Relaxed structures: I4/mcm Mo2B(001) on Fm-3m MgSe(100)

1 cell of Mo2B(001) on 2 of MgSe(100), with [100] along [001]; the film is strained by −1.5% and −1.5% in the plane and +1.2% along its normal. The learned potential PET-MAD placed the film on the substrate, for up to three pairs of terminations. DFT then relaxed up to 6 Å on each side of the interface, with the rest of the substrate held and the rest of the film rigid, and the same atoms of each slab alone.

The interface (10 B, 14 Mg, 20 Mo and 14 Se atoms), relaxed in r2SCAN+rVV10:
58
Lattice="3.8544 3.8544 0 -3.8544 3.8544 0 0 0 43.2" pbc="T T F"
Se -1.921 5.774 7.103
Se 1.934 5.774 7.103
Mg -3.849 3.851 7.316
Mg 0.005 3.851 7.316
Mg -1.926 1.928 9.84
Mg 1.928 1.928 9.84
Se -0.002 3.852 9.947
Se -0.002 7.706 9.947
Mg 0 0 12.634
Se -1.927 1.927 12.634
Se 1.927 1.927 12.634
Mg 0 3.854 12.634
Se 0 0 15.36
Mg -1.927 1.927 15.36
Mg 1.927 1.927 15.36
Se 0 3.854 15.36
Mg 0 0 18.085
Se -1.927 1.927 18.085
Se 1.927 1.927 18.085
Mg 0 3.854 18.085
Mg -1.926 1.929 20.813
Mg 1.927 1.929 20.805
Se 0 0.001 20.858
Se 0.001 3.857 20.858
Mg -3.851 3.856 23.441
Mg 0.001 3.858 23.442
Se -1.924 1.93 23.879
Se 1.929 1.931 23.884
Mo 0.014 2.454 25.859
Mo 2.454 3.849 25.858
Mo -2.447 3.871 25.857
Mo -0.007 5.264 25.858
B -1.924 1.933 26.958
B 1.931 1.932 27.094
Mo -0.027 1.295 28.194
Mo -1.286 3.83 28.194
Mo 1.293 3.89 28.194
Mo 0.034 6.425 28.194
B 1.931 1.933 29.275
B -1.924 1.933 29.534
Mo 0.056 2.558 30.606
Mo 2.556 3.808 30.606
Mo -2.549 3.912 30.606
Mo -0.049 5.161 30.606
B -1.924 1.933 31.614
B 1.93 1.934 31.959
Mo -0.039 1.329 33.008
Mo -1.321 3.816 33.009
Mo 1.326 3.904 33.008
Mo 0.048 6.391 33.007
B 1.931 1.932 34.158
B -1.923 1.933 34.264
Mo 0.007 2.544 35.381
Mo -2.537 3.865 35.382
Mo 2.544 3.857 35.38
Mo 0 5.173 35.381
B -1.924 1.932 36.106
B 1.93 1.933 36.085

The strained slab of I4/mcm Mo2B(001) alone (10 B and 20 Mo atoms), relaxed in r2SCAN+rVV10:
30
Lattice="3.8544 3.8544 0 -3.8544 3.8544 0 0 0 24" pbc="T T F"
Mo 0.128 2.557 6.896
Mo 2.554 3.74 6.896
Mo -2.546 3.986 6.896
Mo -0.119 5.167 6.896
B -1.923 1.936 7.748
B 1.932 1.935 8.218
Mo -0.065 1.335 9.205
Mo -1.322 3.794 9.205
Mo 1.331 3.931 9.206
Mo 0.073 6.39 9.206
B 1.931 1.935 10.24
B -1.923 1.935 10.604
Mo 0.067 2.551 11.615
Mo 2.548 3.8 11.615
Mo -2.539 3.925 11.615
Mo -0.058 5.173 11.615
B -1.923 1.935 12.618
B 1.931 1.936 12.964
Mo -0.038 1.331 14.013
Mo -1.32 3.818 14.013
Mo 1.327 3.906 14.012
Mo 0.048 6.393 14.011
B 1.932 1.934 15.162
B -1.922 1.935 15.269
Mo 0.008 2.546 16.385
Mo -2.536 3.867 16.386
Mo 2.545 3.86 16.385
Mo 0.001 5.176 16.386
B -1.923 1.934 17.111
B 1.931 1.935 17.089

The interface (10 B, 14 Mg, 20 Mo and 14 Se atoms), relaxed in r2SCAN+rVV10:
58
Lattice="3.8544 3.8544 0 -3.8544 3.8544 0 0 0 43.2" pbc="T T F"
Se -1.921 5.774 6.889
Se 1.934 5.774 6.889
Mg -3.849 3.851 7.102
Mg 0.005 3.851 7.102
Mg -1.926 1.928 9.625
Mg 1.928 1.928 9.625
Se -0.002 3.852 9.732
Se -0.002 7.706 9.732
Mg 0 0 12.42
Se -1.927 1.927 12.42
Se 1.927 1.927 12.42
Mg 0 3.854 12.42
Se 0 0 15.145
Mg -1.927 1.927 15.145
Mg 1.927 1.927 15.145
Se 0 3.854 15.145
Mg 0 0 17.871
Se -1.927 1.927 17.871
Se 1.927 1.927 17.871
Mg 0 3.854 17.871
Se 0.009 3.759 20.565
Mg -1.921 5.679 20.603
Mg 1.921 5.701 20.599
Se -0.008 7.622 20.643
Mg 0.005 3.673 23.215
Se -1.912 5.574 23.391
Se 1.918 5.602 23.357
Mg 0.002 7.501 23.45
B 0.014 3.453 25.461
Mo 0.661 1.441 26.038
Mo -1.982 2.79 26.032
Mo 2.006 4.098 26.06
Mo -0.648 5.429 26.058
B -0.001 3.442 27.17
B 0.014 7.308 27.387
Mo -0.605 1.57 28.446
Mo 1.89 2.846 28.433
Mo -1.874 4.067 28.446
Mo 0.619 5.334 28.436
B 0.008 7.303 29.452
B 0.009 3.45 29.828
Mo 0.621 1.444 30.828
Mo -2.001 2.836 30.827
Mo 2.013 4.062 30.825
Mo -0.607 5.458 30.825
B 0.006 3.45 31.807
B 0.006 7.304 32.246
Mo -0.605 1.59 33.237
Mo 1.866 2.838 33.236
Mo -1.854 4.06 33.236
Mo 0.616 5.308 33.237
B 0.006 7.303 34.249
B 0.005 3.45 34.564
Mo 0.592 1.462 35.587
Mo -1.985 2.857 35.589
Mo 1.993 4.033 35.588
Mo -0.585 5.437 35.589
B 0.001 3.448 36.323

The strained slab of I4/mcm Mo2B(001) alone (10 B and 20 Mo atoms), relaxed in r2SCAN+rVV10:
30
Lattice="3.8544 3.8544 0 -3.8544 3.8544 0 0 0 24" pbc="T T F"
B -0.006 2.986 6.481
Mo 0.591 0.997 7.243
Mo -1.995 2.389 7.242
Mo 1.983 3.583 7.242
Mo -0.603 4.974 7.242
B -0.006 2.986 8.295
B -0.006 6.84 8.587
Mo -0.604 1.119 9.597
Mo 1.861 2.388 9.596
Mo -1.873 3.584 9.596
Mo 0.592 4.852 9.596
B -0.005 6.841 10.61
B -0.007 2.985 11.007
Mo 0.608 0.979 12.002
Mo -2.013 2.372 12.001
Mo 2 3.598 11.999
Mo -0.619 4.994 11.999
B -0.006 2.985 12.981
B -0.007 6.84 13.42
Mo -0.617 1.125 14.411
Mo 1.854 2.374 14.41
Mo -1.866 3.595 14.41
Mo 0.604 4.844 14.412
B -0.006 6.839 15.423
B -0.007 2.985 15.738
Mo 0.579 0.998 16.761
Mo -1.997 2.393 16.763
Mo 1.981 3.569 16.762
Mo -0.597 4.973 16.763
B -0.011 2.984 17.497

The interface (10 B, 14 Mg, 20 Mo and 14 Se atoms), relaxed in r2SCAN+rVV10:
58
Lattice="3.8544 3.8544 0 -3.8544 3.8544 0 0 0 43.2" pbc="T T F"
Se -1.921 5.774 7.189
Se 1.934 5.774 7.189
Mg -3.849 3.851 7.402
Mg 0.005 3.851 7.402
Mg -1.926 1.928 9.926
Mg 1.928 1.928 9.926
Se -0.002 3.852 10.033
Se -0.002 7.706 10.033
Mg 0 0 12.72
Se -1.927 1.927 12.72
Se 1.927 1.927 12.72
Mg 0 3.854 12.72
Se 0 0 15.446
Mg -1.927 1.927 15.446
Mg 1.927 1.927 15.446
Se 0 3.854 15.446
Mg 0 0 18.171
Se -1.927 1.927 18.171
Se 1.927 1.927 18.171
Mg 0 3.854 18.171
Mg 1.924 1.925 20.902
Se -0.001 3.855 20.895
Mg 1.927 5.78 20.902
Se -0.002 7.705 20.89
Mg -0.002 3.854 23.584
Mg 3.851 3.852 23.57
Se 1.923 1.925 23.671
Se 1.926 5.781 23.671
B -0.006 3.857 25.936
B 3.848 3.857 25.907
Mo -0.69 1.932 26.531
Mo 1.919 3.174 26.533
Mo -1.931 4.541 26.531
Mo 0.677 5.782 26.533
B -0.007 3.857 27.741
B 3.849 3.857 27.666
Mo 0.59 1.899 28.919
Mo -1.964 3.261 28.918
Mo 1.952 4.453 28.919
Mo -0.601 5.815 28.92
B -0.006 3.858 29.997
B 3.848 3.857 30.304
Mo -0.62 2.01 31.316
Mo 1.841 3.243 31.318
Mo -1.855 4.469 31.317
Mo 0.608 5.705 31.319
B 3.848 3.857 32.306
B -0.007 3.856 32.735
Mo 0.595 1.839 33.719
Mo -2.022 3.253 33.719
Mo 2.009 4.458 33.716
Mo -0.61 5.872 33.717
B -0.007 3.857 34.668
B 3.844 3.855 35.336
Mo -0.659 2.091 36.029
Mo 1.756 3.207 36.028
Mo -1.773 4.497 36.031
Mo 0.636 5.622 36.033

The strained slab of I4/mcm Mo2B(001) alone (10 B and 20 Mo atoms), relaxed in r2SCAN+rVV10:
30
Lattice="3.8544 3.8544 0 -3.8544 3.8544 0 0 0 24" pbc="T T F"
B -0.008 3.861 6.87
B 3.847 3.861 6.866
Mo -0.627 1.94 7.621
Mo 1.914 3.242 7.621
Mo -1.929 4.481 7.621
Mo 0.612 5.783 7.621
B 3.847 3.861 8.758
B -0.008 3.861 8.871
Mo 0.585 1.897 9.997
Mo -1.972 3.269 9.997
Mo 1.956 4.454 9.998
Mo -0.6 5.825 9.998
B -0.007 3.862 11.059
B 3.846 3.861 11.386
Mo -0.621 2.014 12.398
Mo 1.839 3.247 12.4
Mo -1.856 4.473 12.399
Mo 0.606 5.709 12.401
B 3.846 3.861 13.388
B -0.008 3.86 13.817
Mo 0.594 1.843 14.801
Mo -2.024 3.257 14.801
Mo 2.008 4.462 14.798
Mo -0.612 5.876 14.8
B -0.009 3.861 15.75
B 3.843 3.859 16.418
Mo -0.66 2.095 17.111
Mo 1.755 3.211 17.11
Mo -1.775 4.501 17.113
Mo 0.635 5.626 17.115
